Relaxed crystal structures

Zr3N2S2 (R-3m), relaxed in r2SCAN+D4:
{"group": "R-3m", "cell": {"a": 3.384, "c": 33.817}, "sites": [["Zr", "3a", 0, 0, 0], ["Zr", "6c", 0, 0, 0.4089], ["S", "6c", 0, 0, 0.1222], ["N", "6c", 0, 0, 0.2947]]}

Zr2N3H2 (R-3m), relaxed in r2SCAN+D4:
{"group": "R-3m", "cell": {"a": 3.299, "c": 23.272}, "sites": [["N", "3a", 0, 0, 0], ["Zr", "6c", 0, 0, 0.3906], ["N", "6c", 0, 0, 0.2292], ["H", "6c", 0, 0, 0.1854]]}

Hf2N3H2 (R-3m), relaxed in r2SCAN+D4:
{"group": "R-3m", "cell": {"a": 3.258, "c": 23.167}, "sites": [["N", "3a", 0, 0, 0], ["Hf", "6c", 0, 0, 0.39], ["N", "6c", 0, 0, 0.2299], ["H", "6c", 0, 0, 0.186]]}

Th2N3H2 (R-3m), relaxed in r2SCAN+D4:
{"group": "R-3m", "cell": {"a": 3.753, "c": 24.297}, "sites": [["N", "3a", 0, 0, 0], ["Th", "6c", 0, 0, 0.3948], ["N", "6c", 0, 0, 0.2265], ["H", "6c", 0, 0, 0.1842]]}

Hf2(OH)2C (R-3m), relaxed in r2SCAN+D4:
{"group": "R-3m", "cell": {"a": 3.282, "c": 22.613}, "sites": [["C", "3a", 0, 0, 0], ["Hf", "6c", 0, 0, 0.3856], ["O", "6c", 0, 0, 0.2197], ["H", "6c", 0, 0, 0.177]]}

Zr2(OH)2C (R-3m), relaxed in r2SCAN+D4:
{"group": "R-3m", "cell": {"a": 3.317, "c": 22.816}, "sites": [["C", "3a", 0, 0, 0], ["Zr", "6c", 0, 0, 0.3868], ["O", "6c", 0, 0, 0.219], ["H", "6c", 0, 0, 0.1768]]}

Ti2(OH)2C (R-3m), relaxed in r2SCAN+D4:
{"group": "R-3m", "cell": {"a": 3.072, "c": 21.831}, "sites": [["C", "3a", 0, 0, 0], ["Ti", "6c", 0, 0, 0.3847], ["O", "6c", 0, 0, 0.223], ["H", "6c", 0, 0, 0.1789]]}

Ta2CN2H2 (R-3m), relaxed in r2SCAN+D4:
{"group": "R-3m", "cell": {"a": 3.157, "c": 23.035}, "sites": [["C", "3a", 0, 0, 0], ["Ta", "6c", 0, 0, 0.3863], ["N", "6c", 0, 0, 0.2298], ["H", "6c", 0, 0, 0.1857]]}

Ti2N3H2 (R-3m), relaxed in r2SCAN+D4:
{"group": "R-3m", "cell": {"a": 3.028, "c": 22.534}, "sites": [["N", "3a", 0, 0, 0], ["Ti", "6c", 0, 0, 0.3879], ["N", "6c", 0, 0, 0.2321], ["H", "6c", 0, 0, 0.187]]}

Hf2ON2H2 (R-3m), relaxed in r2SCAN+D4:
{"group": "R-3m", "cell": {"a": 3.293, "c": 22.853}, "sites": [["O", "3a", 0, 0, 0], ["Hf", "6c", 0, 0, 0.3896], ["N", "6c", 0, 0, 0.2311], ["H", "6c", 0, 0, 0.1865]]}

V2(OH)2C (C2/m), relaxed in r2SCAN+D4:
{"group": "C2/m", "cell": {"a": 5.123, "b": 3.151, "c": 7.225, "beta": 103.41}, "sites": [["V", "4i", 0.3838, 0, 0.1486], ["H", "4i", 0.1867, 0, 0.5379], ["C", "2a", 0, 0, 0], ["O", "4i", 0.2219, 0, 0.6748]]}

La3N2F2 (R-3m), relaxed in r2SCAN+D4:
{"group": "R-3m", "cell": {"a": 3.747, "c": 30.934}, "sites": [["La", "3a", 0, 0, 0], ["La", "6c", 0, 0, 0.4286], ["F", "6c", 0, 0, 0.1351], ["N", "6c", 0, 0, 0.2799]]}

Hf2N3H2 (R-3m), relaxed in rev-vdW-DF2:
{"group": "R-3m", "cell": {"a": 3.265, "c": 23.192}, "sites": [["N", "3a", 0, 0, 0], ["Hf", "6c", 0, 0, 0.39], ["N", "6c", 0, 0, 0.2296], ["H", "6c", 0, 0, 0.1852]]}

Zr2N3H2 (R-3m), relaxed in rev-vdW-DF2:
{"group": "R-3m", "cell": {"a": 3.299, "c": 23.279}, "sites": [["N", "3a", 0, 0, 0], ["Zr", "6c", 0, 0, 0.3905], ["N", "6c", 0, 0, 0.2288], ["H", "6c", 0, 0, 0.1845]]}

Hf2N3H2 (C2/m), relaxed in r2SCAN+D4:
{"group": "C2/m", "cell": {"a": 10.053, "b": 4.501, "c": 3.153, "beta": 105.91}, "sites": [["Hf", "4i", 0.3458, 0, 0.353], ["N", "2b", 0, 0.5, 0], ["N", "4i", 0.1806, 0, 0.702], ["H", "4i", 0.0819, 0, 0.7353]]}

Hf2O2N (Immm), relaxed in r2SCAN+D4:
{"group": "Immm", "cell": {"a": 3.123, "b": 3.955, "c": 10.519}, "sites": [["Hf", "4i", 0, 0, 0.1388], ["O", "4j", 0.5, 0, 0.2977], ["N", "2b", 0, 0.5, 0.5]]}

Hf2N3H2 (P63/mmc), relaxed in r2SCAN+D4:
{"group": "P6_3/mmc", "cell": {"a": 3.273, "c": 15.595}, "sites": [["N", "2c", "1/3", "2/3", 0.25], ["Hf", "4e", 0, 0, 0.1602], ["N", "4f", "1/3", "2/3", 0.5932], ["H", "4f", "1/3", "2/3", 0.528]]}
